Relaxed structures: bilayer FeGa2S4

The layers stand free in vacuum.

One layer alone (FeGa2S4), relaxed in r2SCAN+rVV10:
7
Lattice="3.6385 0 0 -1.8192 3.151 0 0 0 37.8" pbc="T T F"
S 0 2.101 20.491
Ga 1.819 1.05 21.507
S 1.819 1.05 23.702
Fe 0 0 24.998
S 0 2.101 26.295
Ga 0 2.101 28.49
S 1.819 1.05 29.504
